Relaxed point defects in La2Te2S (R-3m)

Each is one defect in a periodic cell, named by the atoms that it adds and removes. Nearby atoms may have rearranged, and its site needn't be the most stable one. Unless it was free, the lattice is the bulk crystal's, which may come from another functional.

One La vacancy (La19S10Te20, charge -3), relaxed in r2SCAN+rVV10:
49
Lattice="-11.2121 3.884 0 -4.4848 -5.1786 -10.1725 -6.7272 -6.4733 10.1725" pbc="T T T"
La -13.432 -2.575 -8.442
La -8.958 -2.628 -8.39
Te -11.234 -3.856 -6.686
Te -13.467 -0.045 -6.655
Te -6.735 -3.883 -6.643
Te -15.624 -3.827 -6.626
Te -8.778 -5.388 -3.317
Te -13.381 -4.973 -3.271
Te -17.973 -4.933 -3.302
Te -11.502 -1.404 -3.332
Te -6.528 -1.397 -3.272
Te -2.478 -1.371 -3.296
Te -15.724 -1.302 -2.906
La -11.184 1.317 -1.96
La -15.698 -6.492 -1.934
La -9.022 -2.645 -1.922
La -20.189 -6.421 -1.802
La -11.174 -6.482 -1.736
La -6.682 -6.438 -1.098
La -4.491 -2.66 -1.132
La -13.527 -2.569 -1.132
S -8.955 0.105 -0.071
S -12.982 0.294 -0.07
S -13.457 -7.859 0.011
S -9.144 -7.9 0.035
S -17.955 -7.834 -0.025
S -22.364 -7.71 -0.022
S -15.705 -4.441 -0.048
S -11.107 -3.992 -0.004
S -7.203 -3.631 -0.034
S -4.482 0.212 0.007
La -2.09 -1.252 1.744
La -11.142 -1.156 1.717
La -6.856 -1.25 1.722
La -11.197 -9.081 1.802
La -17.906 -5.336 1.756
La -13.511 -5.323 1.755
La -9.074 -5.056 1.836
Te -6.394 -6.313 2.445
Te -4.476 -2.939 2.431
Te -13.769 -2.406 2.459
Te -11.249 -6.52 3.524
Te -15.711 -6.543 3.567
Te -9.009 -2.486 3.56
Te -11.194 -3.983 6.608
Te -15.566 -3.793 6.603
Te -6.76 -3.896 6.664
La -13.423 -5.19 8.377
La -8.994 -5.187 8.401

One La vacancy (La19S10Te20, charge -2, atomic moments summing to 0.6 μB), relaxed in r2SCAN+rVV10:
49
Lattice="-11.2121 3.884 0 -4.4848 -5.1786 -10.1725 -6.7272 -6.4733 10.1725" pbc="T T T"
La -13.446 -2.586 -8.416
La -8.955 -2.648 -8.378
Te -11.237 -3.854 -6.666
Te -13.425 -0.018 -6.66
Te -15.65 -3.854 -6.62
Te -6.711 -3.864 -6.631
Te -17.974 -4.967 -3.361
Te -8.803 -5.37 -3.321
Te -13.351 -5.002 -3.295
Te -11.479 -1.4 -3.349
Te -6.543 -1.397 -3.259
Te -2.479 -1.375 -3.292
Te -15.72 -1.267 -2.958
La -15.693 -6.517 -1.978
La -9.023 -2.632 -1.894
La -11.191 1.317 -1.942
La -20.18 -6.433 -1.81
La -11.166 -6.49 -1.724
La -6.67 -6.467 -1.211
La -13.53 -2.582 -1.232
La -4.494 -2.65 -1.12
S -15.696 -4.469 -0.094
S -13.013 0.279 -0.063
S -11.143 -11.58 -0.011
S -13.444 -7.858 0.015
S -17.956 -7.839 -0.017
S -7.176 -3.655 -0.031
S -9.024 0.079 -0.022
S -4.487 0.215 0.005
S -9.06 -7.869 0.08
S -11.133 -3.961 0.094
La -17.871 -5.365 1.72
La -13.5 -5.355 1.714
La -11.269 -1.178 1.738
La -6.896 -1.233 1.737
La -2.095 -1.226 1.749
La -11.174 -9.08 1.812
La -8.96 -5.062 1.814
Te -4.493 -2.832 2.542
Te -17.348 -2.409 2.514
Te -14.072 -2.391 2.473
Te -11.191 -6.469 3.48
Te -9.084 -2.506 3.535
Te -15.685 -6.536 3.554
Te -11.211 -4.019 6.601
Te -15.573 -3.8 6.608
Te -6.753 -3.881 6.674
La -13.435 -5.193 8.394
La -8.993 -5.192 8.401

One interstitial S atom (La20S11Te20, charge -2), loosely relaxed in r2SCAN+rVV10:
51
Lattice="-11.2121 3.884 0 -4.4848 -5.1786 -10.1725 -6.7272 -6.4733 10.1725" pbc="T T T"
La -13.36 -2.611 -8.225
Te -15.809 -3.794 -6.772
Te -13.579 0.088 -6.775
Te -10.971 -3.86 -6.709
Te -6.693 -3.891 -6.671
Te -13.455 -5.119 -3.453
Te -17.881 -5.133 -3.379
Te -8.92 -5.114 -3.372
Te -2.256 -1.703 -3.435
Te -11.188 -1.353 -3.379
Te -15.734 -1.349 -3.386
Te -6.774 -1.31 -3.441
La -20.072 -6.566 -1.69
La -6.753 -6.479 -1.656
La -11.232 -6.349 -1.695
La -13.472 -2.551 -1.683
La -4.613 -2.634 -1.673
La -15.649 -6.368 -1.638
La -8.975 -2.584 -1.644
La -11.129 1.243 -1.642
La -6.795 1.202 -1.641
S -13.445 -10.352 -0.157
S -17.894 -7.756 0.037
S -8.936 -7.76 0.038
S -13.408 -7.197 0.038
S -4.972 -0.305 0.041
S -13.477 -0.057 0.035
S -10.702 3.605 0.028
S -6.785 -3.939 0.106
S -15.712 -3.809 0.095
S -11.203 -3.82 0.088
S -8.991 -0.071 0.11
La -15.498 -9.181 1.479
La -11.379 -9.17 1.456
La -2.221 -1.077 1.454
La -17.956 -5.211 1.834
La -9.017 -5.246 1.817
La -15.705 -1.243 1.824
La -11.244 -1.249 1.841
La -13.46 -5.12 1.95
La -6.769 -1.344 1.969
Te -15.722 -6.624 3.397
Te -11.215 -6.63 3.448
Te -4.314 -2.506 3.4
Te -6.741 -6.464 3.531
Te -9.105 -2.696 3.582
Te -13.493 -2.461 3.551
Te -15.724 -3.945 6.732
Te -6.353 -3.672 6.701
Te -11.542 -3.704 6.756
La -8.937 -5.179 7.269

One interstitial S atom (La20S11Te20, charge -1, atomic moments summing to 0.6 μB), loosely relaxed in r2SCAN+rVV10:
51
Lattice="-11.2121 3.884 0 -4.4848 -5.1786 -10.1725 -6.7272 -6.4733 10.1725" pbc="T T T"
La -13.323 -2.637 -8.21
Te -15.808 -3.77 -6.769
Te -13.648 0.082 -6.779
Te -10.824 -3.852 -6.702
Te -6.775 -3.899 -6.581
Te -13.447 -5.093 -3.469
Te -17.891 -5.118 -3.386
Te -8.903 -5.113 -3.395
Te -2.257 -1.727 -3.437
Te -15.757 -1.362 -3.404
Te -11.188 -1.354 -3.38
Te -6.786 -1.318 -3.449
La -20.064 -6.579 -1.701
La -15.648 -6.33 -1.656
La -11.232 -6.327 -1.707
La -4.627 -2.644 -1.684
La -13.478 -2.537 -1.679
La -6.8 1.191 -1.659
La -6.761 -6.485 -1.635
La -8.983 -2.584 -1.636
La -11.125 1.24 -1.645
S -13.423 -10.37 -0.18
S -13.402 -7.182 0.019
S -4.959 -0.312 0.031
S -13.484 -0.048 0.046
S -17.894 -7.757 0.051
S -8.963 -7.768 0.05
S -6.787 -3.94 0.12
S -15.728 -3.799 0.113
S -11.207 -3.814 0.097
S -8.971 -0.065 0.134
S -10.671 3.591 0.066
La -11.38 -9.159 1.403
La -15.484 -9.132 1.361
La -2.217 -1.115 1.415
La -9.023 -5.245 1.84
La -17.965 -5.205 1.858
La -11.242 -1.251 1.86
La -15.712 -1.245 1.856
La -13.464 -5.109 1.952
La -6.754 -1.37 1.961
Te -15.718 -6.651 3.376
Te -11.238 -6.667 3.441
Te -4.294 -2.48 3.423
Te -6.756 -6.466 3.559
Te -9.093 -2.69 3.599
Te -13.49 -2.458 3.57
Te -15.731 -3.95 6.722
Te -6.357 -3.672 6.717
Te -11.548 -3.684 6.771
La -8.951 -5.19 7.219

One interstitial Te atom (La20S10Te21, charge -2), relaxed in r2SCAN+rVV10:
51
Lattice="-11.2121 3.884 0 -4.4848 -5.1786 -10.1725 -6.7272 -6.4733 10.1725" pbc="T T T"
S -15.037 -1.536 -10.025
La -8.802 -2.777 -8.639
La -13.324 -2.637 -8.119
Te -13.554 0.126 -6.805
Te -6.621 -3.817 -6.659
Te -15.769 -3.854 -6.643
Te -10.926 -3.84 -6.542
Te -2.223 -1.852 -3.667
Te -13.468 -5.083 -3.424
Te -6.709 -1.271 -3.421
Te -17.83 -5.123 -3.339
Te -8.894 -5.076 -3.322
Te -11.183 -1.275 -3.276
Te -15.7 -1.222 -3.289
La -20.052 -6.569 -1.71
La -11.236 -6.374 -1.742
La -15.614 -6.467 -1.637
La -6.695 -6.447 -1.644
La -13.464 -2.533 -1.634
La -8.925 -2.504 -1.61
La -4.453 -2.414 -1.623
La -6.787 1.249 -1.619
La -11.218 1.411 -1.609
S -8.943 -7.765 0
S -17.827 -7.792 0.064
S -13.346 -7.254 0.102
S -15.695 -3.812 0.146
S -11.206 -3.812 0.101
S -13.481 0.048 0.091
S -6.781 -3.908 0.154
S -5.208 -0.314 0.248
S -9.02 -0.04 0.204
La -11.346 -9.235 1.362
La -9.032 -5.244 1.651
La -2.244 -1.159 1.705
La -17.924 -5.224 1.806
La -15.737 -1.218 1.824
La -11.265 -1.237 1.828
La -13.447 -5.14 1.981
La -6.827 -1.347 2.178
Te -15.726 -6.629 3.419
Te -11.128 -6.631 3.472
Te -6.818 -6.438 3.532
Te -9.234 -2.81 3.639
Te -4.347 -2.575 3.566
Te -13.515 -2.449 3.557
La -9.056 -5.298 5.99
Te -15.739 -3.948 6.727
Te -11.602 -3.679 6.656
Te -6.453 -3.751 6.753
Te -9.072 -5.485 9.471

One interstitial La atom (La21S10Te20, charge +3), relaxed in r2SCAN+rVV10:
51
Lattice="-11.2121 3.884 0 -4.4848 -5.1786 -10.1725 -6.7272 -6.4733 10.1725" pbc="T T T"
La -13.463 -2.633 -8.485
La -9.046 -2.49 -8.486
Te -6.702 -3.804 -6.922
Te -13.504 0.043 -6.917
Te -15.626 -3.875 -6.672
Te -11.218 -3.763 -6.7
La -4.484 -2.589 -5.087
Te -17.943 -5.097 -3.549
Te -13.463 -5.069 -3.522
Te -8.919 -5.113 -3.511
Te -11.168 -1.334 -3.452
Te -2.262 -1.375 -3.258
Te -6.675 -1.337 -3.26
Te -15.652 -1.234 -3.272
La -20.14 -6.519 -1.932
La -15.703 -6.42 -1.893
La -11.218 -6.399 -1.916
La -6.782 -6.476 -1.755
La -13.367 -2.591 -1.677
La -9.003 -2.629 -1.665
La -11.129 1.196 -1.695
La -4.491 -2.601 -1.247
S -17.946 -7.727 -0.06
S -13.513 -7.725 -0.1
S -8.936 -7.744 -0.092
S -11.198 3.833 -0.062
S -15.698 -3.863 -0.019
S -11.205 -3.904 0.013
S -6.757 -3.909 0.087
S -13.389 -0.042 0.091
S -8.958 -0.041 0.052
S -4.495 0.051 0.059
La -11.201 -9.048 1.241
La -13.536 -5.176 1.668
La -17.902 -5.139 1.659
La -8.911 -5.181 1.75
La -2.134 -1.345 1.779
La -15.68 -1.366 1.909
La -11.199 -1.348 1.884
La -6.766 -1.25 1.927
Te -11.256 -6.535 3.267
Te -15.738 -6.433 3.443
Te -4.42 -2.564 3.437
Te -6.769 -6.537 3.505
Te -13.437 -2.7 3.515
Te -8.962 -2.675 3.542
Te -15.684 -4.004 6.693
Te -11.275 -3.895 6.666
Te -6.788 -3.907 6.73
La -9.071 -5.131 8.39
La -13.441 -5.135 8.479

S in place of one La atom (La19S11Te20, charge +1), relaxed in r2SCAN+rVV10:
50
Lattice="-11.2121 3.884 0 -4.4848 -5.1786 -10.1725 -6.7272 -6.4733 10.1725" pbc="T T T"
S -15.696 -1.295 -10.151
La -13.43 -2.589 -8.382
La -8.959 -2.65 -8.403
Te -11.199 -4 -6.736
Te -6.721 -3.975 -6.725
Te -15.697 -3.885 -6.699
Te -13.389 0.054 -6.732
Te -8.931 -5.287 -3.483
Te -11.318 -1.325 -3.47
Te -17.973 -5.117 -3.408
Te -13.422 -5.119 -3.424
Te -15.721 -1.295 -3.386
Te -6.666 -1.308 -3.441
La -8.994 -2.616 -1.889
La -11.221 1.296 -1.851
La -15.697 -6.485 -1.843
La -11.215 -6.471 -1.771
La -20.18 -6.467 -1.725
La -4.482 -2.623 -1.666
La -6.701 -6.449 -1.623
La -13.511 -2.56 -1.65
S -13.272 0.116 -0.053
S -17.927 -7.788 0.023
S -13.462 -7.791 0.016
S -15.698 -4.117 -0.041
S -11.24 -3.872 0.042
S -6.959 -3.784 -0.049
S -8.985 -0.003 -0.001
S -4.485 -0.035 0.043
S -8.967 -7.748 0.069
La -17.858 -5.233 1.688
La -13.533 -5.241 1.677
La -9.017 -5.09 1.69
La -6.829 -1.359 1.674
La -2.169 -1.336 1.684
La -11.236 -1.204 1.662
La -11.205 -9.054 1.792
S -15.718 -1.313 2.433
Te -11.237 -6.398 3.419
Te -9.077 -2.546 3.449
Te -15.692 -6.51 3.47
Te -6.485 -6.326 3.47
Te -4.504 -2.915 3.45
Te -13.732 -2.446 3.454
Te -9.027 -7.759 6.688
Te -15.638 -3.851 6.723
Te -11.229 -3.937 6.66
Te -6.736 -3.896 6.746
La -13.448 -5.196 8.412
La -8.99 -5.187 8.403

S in place of one La atom (La19S11Te20, charge -1), loosely relaxed in r2SCAN+rVV10:
50
Lattice="-11.2121 3.884 0 -4.4848 -5.1786 -10.1725 -6.7272 -6.4733 10.1725" pbc="T T T"
La -13.422 -2.541 -8.457
La -8.935 -2.568 -8.414
Te -13.383 0.036 -6.778
Te -11.207 -3.854 -6.748
Te -15.652 -3.825 -6.7
Te -6.659 -3.827 -6.705
Te -8.904 -5.241 -3.487
Te -17.958 -5.068 -3.487
Te -13.334 -5.109 -3.476
Te -11.286 -1.33 -3.525
Te -2.413 -1.357 -3.294
Te -6.53 -1.358 -3.238
Te -15.676 -1.151 -3.241
La -15.66 -6.472 -1.941
La -8.991 -2.581 -1.858
La -11.166 1.28 -1.885
La -11.16 -6.421 -1.757
La -20.098 -6.415 -1.716
La -6.693 -6.415 -1.628
La -13.451 -2.567 -1.648
La -4.477 -2.685 -1.177
S -15.573 -4.224 -0.217
S -7.123 -3.843 -0.077
S -13.07 0.073 -0.139
S -13.424 -7.757 -0.016
S -22.361 -7.709 -0.021
S -17.872 -7.733 -0.013
S -9.032 0.015 -0.005
S -4.432 0.212 0.007
S -8.89 -7.686 0.078
S -11.226 -3.865 0.094
La -11.142 -9.025 1.75
La -13.5 -5.235 1.685
La -6.871 -1.25 1.719
La -2.129 -1.2 1.716
La -17.737 -5.054 1.796
La -8.946 -5.081 1.792
La -11.357 -1.195 1.751
Te -4.48 -2.924 2.436
S -16.438 -2.484 2.352
Te -14.087 -2.522 3.298
Te -11.218 -6.422 3.435
Te -15.633 -6.499 3.527
Te -9.104 -2.501 3.479
Te -7.024 -6.679 3.978
Te -11.186 -3.961 6.621
Te -15.562 -3.799 6.749
Te -6.671 -3.847 6.769
La -13.375 -5.161 8.444
La -8.964 -5.16 8.411

S in place of one La atom (La19S11Te20, charge -3), loosely relaxed in r2SCAN+rVV10:
50
Lattice="-11.2121 3.884 0 -4.4848 -5.1786 -10.1725 -6.7272 -6.4733 10.1725" pbc="T T T"
La -13.372 -2.563 -8.49
La -8.917 -2.565 -8.41
Te -15.57 -3.869 -6.688
Te -11.175 -3.857 -6.731
Te -6.716 -3.864 -6.66
Te -13.482 -0.108 -6.685
Te -8.771 -5.362 -3.37
Te -17.943 -4.932 -3.374
Te -11.438 -1.377 -3.362
Te -13.349 -4.957 -3.264
Te -6.455 -1.361 -3.284
Te -15.66 -1.258 -2.975
La -11.09 1.343 -1.996
La -15.69 -6.469 -1.937
La -8.965 -2.627 -1.948
La -20.111 -6.382 -1.754
La -11.132 -6.425 -1.713
La -6.646 -6.426 -1.204
La -4.445 -2.651 -1.163
La -13.485 -2.528 -1.176
S -15.726 -4.392 -0.096
S -7.116 -3.625 -0.107
S -8.904 0.09 -0.116
S -12.944 0.364 -0.142
S -17.896 -7.778 -0.004
S -13.415 -7.825 -0.018
S -22.333 -7.693 -0.049
S -11.028 -3.96 0.007
S -4.368 0.222 -0.027
S -9.073 -7.847 0.074
La -13.489 -5.26 1.681
La -6.822 -1.258 1.697
La -11.089 -1.194 1.66
La -2.045 -1.241 1.747
La -11.169 -9.046 1.819
S -6.298 -6.214 1.837
La -17.89 -5.121 1.872
La -8.904 -5.137 1.874
Te -4.444 -2.937 2.42
Te -13.78 -2.335 2.381
Te -15.659 -6.486 3.543
Te -11.307 -6.46 3.474
Te -8.96 -2.495 3.53
Te -7.373 -6.85 4.072
Te -11.119 -3.957 6.6
Te -15.445 -3.739 6.643
Te -9.076 -7.783 6.718
Te -6.666 -3.834 6.71
La -13.329 -5.168 8.399
La -8.915 -5.143 8.396

S in place of one La atom (La19S11Te20, charge -5), relaxed in r2SCAN+rVV10:
50
Lattice="-11.2121 3.884 0 -4.4848 -5.1786 -10.1725 -6.7272 -6.4733 10.1725" pbc="T T T"
La -13.448 -2.595 -8.451
La -8.95 -2.608 -8.409
Te -11.226 -3.824 -6.697
Te -6.721 -3.849 -6.678
Te -13.499 -0.052 -6.69
Te -15.628 -3.832 -6.629
Te -15.761 -1.271 -3.391
Te -11.491 -1.327 -3.384
Te -8.823 -5.32 -3.297
Te -17.927 -4.96 -3.302
Te -13.412 -5.026 -3.303
Te -6.593 -1.413 -3.282
Te -2.431 -1.378 -3.294
La -15.688 -6.525 -1.894
La -9.082 -2.602 -1.877
La -11.16 1.342 -1.913
La -20.144 -6.39 -1.758
La -11.186 -6.447 -1.707
La -13.694 -2.459 -1.292
La -6.52 -6.342 -1.187
La -4.5 -2.853 -1.198
S -13.443 -7.863 0.005
S -17.959 -7.844 -0.015
S -9.092 -7.842 0.045
S -22.351 -7.698 -0.024
S -15.7 -4.527 0.034
S -11.224 -3.933 0.042
S -7.286 -3.574 0.036
S -8.951 0.103 -0.043
S -4.473 0.142 0.045
S -12.902 0.326 0.013
S -15.669 -1.321 0.174
La -11.2 -9.061 1.763
La -17.907 -5.271 1.787
La -13.494 -5.209 1.798
La -9.045 -5.079 1.83
La -6.815 -1.278 1.762
La -2.15 -1.283 1.769
La -11.226 -1.233 1.788
Te -6.567 -6.392 2.926
Te -4.476 -2.767 2.91
Te -13.539 -2.542 3.164
Te -11.246 -6.531 3.518
Te -15.709 -6.549 3.562
Te -8.992 -2.512 3.575
Te -11.19 -4.024 6.653
Te -6.749 -3.885 6.731
Te -15.53 -3.779 6.668
La -13.423 -5.239 8.428
La -8.985 -5.225 8.441

S in place of one La atom (La19S11Te20, charge -2, atomic moments summing to 0.6 μB), loosely relaxed in r2SCAN+rVV10:
50
Lattice="-11.2121 3.884 0 -4.4848 -5.1786 -10.1725 -6.7272 -6.4733 10.1725" pbc="T T T"
La -13.34 -2.59 -8.473
La -8.911 -2.561 -8.397
Te -15.566 -3.887 -6.686
Te -11.143 -3.933 -6.742
Te -6.724 -3.91 -6.66
Te -13.489 -0.131 -6.675
Te -17.951 -4.933 -3.368
Te -11.406 -1.363 -3.404
Te -8.8 -5.348 -3.348
Te -13.35 -4.967 -3.297
Te -6.467 -1.337 -3.326
Te -15.691 -1.273 -3.048
La -8.948 -2.597 -1.95
La -11.069 1.353 -2.018
La -15.688 -6.46 -1.928
La -20.115 -6.383 -1.74
La -11.159 -6.424 -1.694
La -4.42 -2.646 -1.29
La -13.481 -2.51 -1.287
La -6.66 -6.422 -1.218
S -12.928 0.363 -0.178
S -15.712 -4.357 -0.103
S -7.087 -3.611 -0.113
S -8.859 0.041 -0.075
S -17.892 -7.787 0.009
S -13.43 -7.775 0.025
S -22.327 -7.705 -0.029
S -4.362 0.135 0.028
S -9.1 -7.844 0.083
S -11.109 -3.902 0.059
La -11.061 -1.176 1.632
La -13.549 -5.161 1.693
La -6.723 -1.357 1.716
La -2.006 -1.257 1.725
S -6.342 -6.229 1.815
La -11.174 -9.022 1.866
La -17.923 -5.131 1.865
La -8.938 -5.14 1.863
Te -13.913 -2.118 2.444
Te -4.317 -3.198 2.5
Te -15.671 -6.466 3.537
Te -11.366 -6.397 3.469
Te -8.949 -2.487 3.513
Te -7.406 -6.847 4.063
Te -11.098 -3.965 6.635
Te -15.415 -3.734 6.642
Te -9.059 -7.758 6.704
Te -6.677 -3.83 6.727
La -13.326 -5.17 8.414
La -8.898 -5.136 8.432

S in place of one La atom (La19S11Te20, charge -4, atomic moments summing to 0.6 μB), loosely relaxed in r2SCAN+rVV10:
50
Lattice="-11.2121 3.884 0 -4.4848 -5.1786 -10.1725 -6.7272 -6.4733 10.1725" pbc="T T T"
La -13.433 -2.574 -8.412
La -8.949 -2.629 -8.374
Te -11.229 -3.835 -6.657
Te -6.721 -3.859 -6.627
Te -15.623 -3.82 -6.585
Te -13.482 -0.043 -6.63
Te -8.792 -5.359 -3.303
Te -17.945 -4.95 -3.297
Te -13.407 -4.995 -3.251
Te -11.529 -1.354 -3.319
Te -6.563 -1.407 -3.254
Te -2.455 -1.378 -3.276
Te -15.734 -1.295 -3.135
La -15.699 -6.526 -1.904
La -9.074 -2.626 -1.901
La -11.157 1.349 -1.927
La -20.16 -6.407 -1.774
La -11.173 -6.47 -1.722
La -6.628 -6.406 -1.095
La -4.501 -2.734 -1.107
La -13.595 -2.527 -1.118
S -17.97 -7.853 0.001
S -13.439 -7.881 0.022
S -9.125 -7.884 0.047
S -22.345 -7.688 -0.003
S -11.166 -3.989 0.024
S -8.946 0.131 -0.038
S -4.473 0.192 0.038
S -12.871 0.364 0.027
S -15.708 -4.575 0.05
S -7.329 -3.543 0.052
S -15.708 -1.302 0.094
La -11.188 -9.068 1.804
La -17.897 -5.329 1.793
La -13.503 -5.314 1.778
La -9.08 -5.032 1.849
La -6.86 -1.251 1.76
La -2.094 -1.254 1.776
La -11.154 -1.16 1.765
Te -6.473 -6.342 2.658
Te -4.478 -2.858 2.657
Te -13.693 -2.455 2.718
Te -11.241 -6.524 3.548
Te -15.702 -6.559 3.597
Te -9.007 -2.482 3.612
Te -11.188 -4.016 6.632
Te -15.536 -3.779 6.624
Te -6.746 -3.904 6.697
La -13.423 -5.212 8.413
La -8.984 -5.208 8.428

Te in place of one La atom (La19S10Te21, charge +1), relaxed in r2SCAN+rVV10:
50
Lattice="-11.2121 3.884 0 -4.4848 -5.1786 -10.1725 -6.7272 -6.4733 10.1725" pbc="T T T"
La -13.432 -2.586 -8.399
La -8.957 -2.631 -8.418
Te -11.199 -3.968 -6.745
Te -15.696 -3.88 -6.715
Te -6.717 -3.944 -6.735
Te -13.397 0.048 -6.745
Te -8.926 -5.261 -3.491
Te -11.303 -1.313 -3.481
Te -6.67 -1.305 -3.457
Te -17.961 -5.121 -3.429
Te -13.422 -5.122 -3.446
Te -15.715 -1.294 -3.412
La -8.992 -2.601 -1.888
La -11.213 1.303 -1.852
La -15.691 -6.479 -1.849
La -11.21 -6.468 -1.789
La -20.176 -6.462 -1.746
La -6.699 -6.45 -1.658
La -13.5 -2.56 -1.683
La -4.48 -2.619 -1.691
S -15.691 -4.098 -0.051
S -6.936 -3.781 -0.057
S -13.277 0.116 -0.053
S -22.414 -7.761 0.002
S -17.924 -7.784 0.003
S -13.454 -7.787 -0.007
S -8.965 -7.747 0.042
S -11.239 -3.868 0.018
S -8.976 0.007 -0.017
S -4.483 -0.028 0.027
La -17.869 -5.229 1.683
La -13.51 -5.237 1.67
La -9.015 -5.095 1.679
La -6.813 -1.333 1.675
La -2.167 -1.31 1.683
La -11.215 -1.21 1.663
La -11.202 -9.051 1.772
Te -15.705 -1.287 2.31
Te -11.225 -6.408 3.412
Te -9.046 -2.551 3.438
Te -15.687 -6.49 3.454
Te -13.547 -2.537 3.542
Te -6.651 -6.41 3.551
Te -4.493 -2.685 3.554
Te -9.02 -7.762 6.682
Te -15.642 -3.852 6.708
Te -11.216 -3.929 6.654
Te -6.736 -3.897 6.73
La -13.444 -5.189 8.396
La -8.985 -5.187 8.394

Te in place of one La atom (La19S10Te21, charge -1), relaxed in r2SCAN+rVV10:
50
Lattice="-11.2121 3.884 0 -4.4848 -5.1786 -10.1725 -6.7272 -6.4733 10.1725" pbc="T T T"
La -13.46 -2.601 -8.484
La -8.958 -2.616 -8.482
Te -11.218 -3.891 -6.803
Te -6.714 -3.894 -6.79
Te -13.439 -0.012 -6.797
Te -15.687 -3.868 -6.74
Te -13.408 -5.114 -3.462
Te -11.312 -1.336 -3.497
Te -6.664 -1.326 -3.466
Te -8.907 -5.226 -3.407
Te -17.954 -5.079 -3.44
Te -15.727 -1.304 -3.401
La -15.694 -6.471 -1.874
La -8.989 -2.574 -1.855
La -11.221 1.289 -1.878
La -20.171 -6.452 -1.802
La -11.208 -6.466 -1.785
La -13.505 -2.561 -1.658
La -6.684 -6.444 -1.585
La -4.499 -2.646 -1.641
S -17.934 -7.793 -0.052
S -15.696 -4.126 -0.099
S -6.942 -3.762 -0.089
S -8.978 0.015 -0.057
S -13.264 0.114 -0.11
S -13.444 -7.793 -0.048
S -8.991 -7.775 -0.022
S -11.238 -3.873 -0.026
S -4.482 -0.014 -0.027
La -11.197 -9.058 1.712
La -17.883 -5.218 1.687
La -13.505 -5.2 1.668
La -8.989 -5.106 1.691
La -6.769 -1.334 1.689
La -2.208 -1.327 1.678
La -11.245 -1.238 1.677
Te -15.68 -1.249 3.113
Te -15.69 -6.517 3.429
Te -11.228 -6.457 3.376
Te -9.01 -2.542 3.42
Te -6.954 -6.599 3.511
Te -13.222 -2.737 3.551
Te -4.48 -2.247 3.579
Te -9.067 -7.791 6.718
Te -11.195 -3.96 6.697
Te -15.637 -3.861 6.681
Te -6.742 -3.887 6.702
La -13.451 -5.208 8.384
La -8.962 -5.206 8.395
S -17.917 -2.576 10.117

Te in place of one La atom (La19S10Te21, charge -3), relaxed in r2SCAN+rVV10:
50
Lattice="-11.2121 3.884 0 -4.4848 -5.1786 -10.1725 -6.7272 -6.4733 10.1725" pbc="T T T"
La -13.491 -2.634 -8.488
La -8.971 -2.67 -8.432
Te -11.273 -3.809 -6.733
Te -6.703 -3.83 -6.697
Te -13.489 -0.09 -6.709
Te -15.655 -3.894 -6.638
Te -8.962 -7.02 -6.098
Te -8.784 -5.35 -3.385
Te -11.512 -1.424 -3.385
Te -6.57 -1.397 -3.383
Te -17.987 -4.98 -3.306
Te -13.396 -5.004 -3.298
Te -15.723 -1.391 -3.004
La -15.704 -6.533 -1.951
La -11.185 1.3 -2.004
La -9.037 -2.607 -1.934
La -20.194 -6.473 -1.804
La -11.196 -6.514 -1.771
La -4.478 -2.665 -1.361
La -13.517 -2.58 -1.16
La -6.665 -6.479 -1.139
S -17.973 -7.888 -0.069
S -13.464 -7.896 -0.066
S -15.723 -4.434 -0.083
S -11.094 -4.023 -0.093
S -7.227 -3.708 -0.133
S -8.923 0.038 -0.098
S -12.946 0.259 -0.133
S -9.132 -7.906 -0.036
S -4.478 0.093 0.019
La -11.19 -9.132 1.729
La -17.915 -5.404 1.72
La -13.519 -5.41 1.694
La -11.089 -1.179 1.674
La -9.079 -5.081 1.778
Te -4.489 -3.537 1.846
La -2.242 -1.357 1.835
La -6.716 -1.336 1.805
Te -13.636 -2.535 2.518
Te -6.521 -6.451 2.633
Te -15.711 -6.589 3.524
Te -11.245 -6.556 3.452
Te -8.985 -2.537 3.534
Te -11.191 -4.031 6.599
Te -15.548 -3.831 6.569
Te -9.153 -7.853 6.741
Te -6.77 -3.947 6.665
La -8.988 -5.257 8.39
La -13.436 -5.229 8.358
S -17.92 -2.58 10.121

Te in place of one La atom (La19S10Te21, charge -2, atomic moments summing to 0.6 μB), relaxed in r2SCAN+rVV10:
50
Lattice="-11.2121 3.884 0 -4.4848 -5.1786 -10.1725 -6.7272 -6.4733 10.1725" pbc="T T T"
La -13.464 -2.63 -8.479
La -8.965 -2.642 -8.433
Te -11.242 -3.908 -6.8
Te -6.704 -3.935 -6.761
Te -13.433 -0.028 -6.775
Te -15.663 -3.864 -6.673
Te -8.929 -5.342 -3.546
Te -11.485 -1.371 -3.474
Te -17.964 -5.119 -3.407
Te -6.616 -1.363 -3.403
Te -13.418 -5.05 -3.341
Te -15.705 -1.339 -3.239
La -9.07 -2.613 -1.997
La -11.177 1.29 -1.936
La -15.692 -6.501 -1.825
La -20.163 -6.482 -1.745
La -11.24 -6.491 -1.746
La -6.725 -6.481 -1.521
La -4.519 -2.69 -1.477
La -13.528 -2.554 -1.367
S -7.255 -3.85 -0.257
S -15.739 -4.192 -0.076
S -8.927 0.005 -0.082
S -13.015 0.151 -0.12
S -17.934 -7.795 -0.015
S -13.46 -7.846 -0.025
S -9.011 -7.813 0.016
S -11.167 -3.953 -0.034
S -4.464 0.01 0.026
La -11.21 -9.114 1.719
La -9.022 -5.129 1.744
La -6.715 -1.411 1.712
La -11.144 -1.264 1.739
La -17.874 -5.17 1.76
La -13.479 -5.218 1.751
La -2.27 -1.439 1.78
Te -4.625 -3.86 1.861
Te -6.459 -6.26 3.133
Te -13.48 -2.561 3.129
Te -11.208 -6.544 3.427
Te -15.709 -6.542 3.471
Te -8.924 -2.587 3.502
Te -4.524 -2.06 3.997
Te -15.572 -3.829 6.639
Te -11.202 -3.953 6.687
Te -6.733 -3.918 6.733
Te -9.127 -7.844 6.763
La -13.444 -5.219 8.396
La -8.985 -5.242 8.407
S -17.927 -2.608 10.145
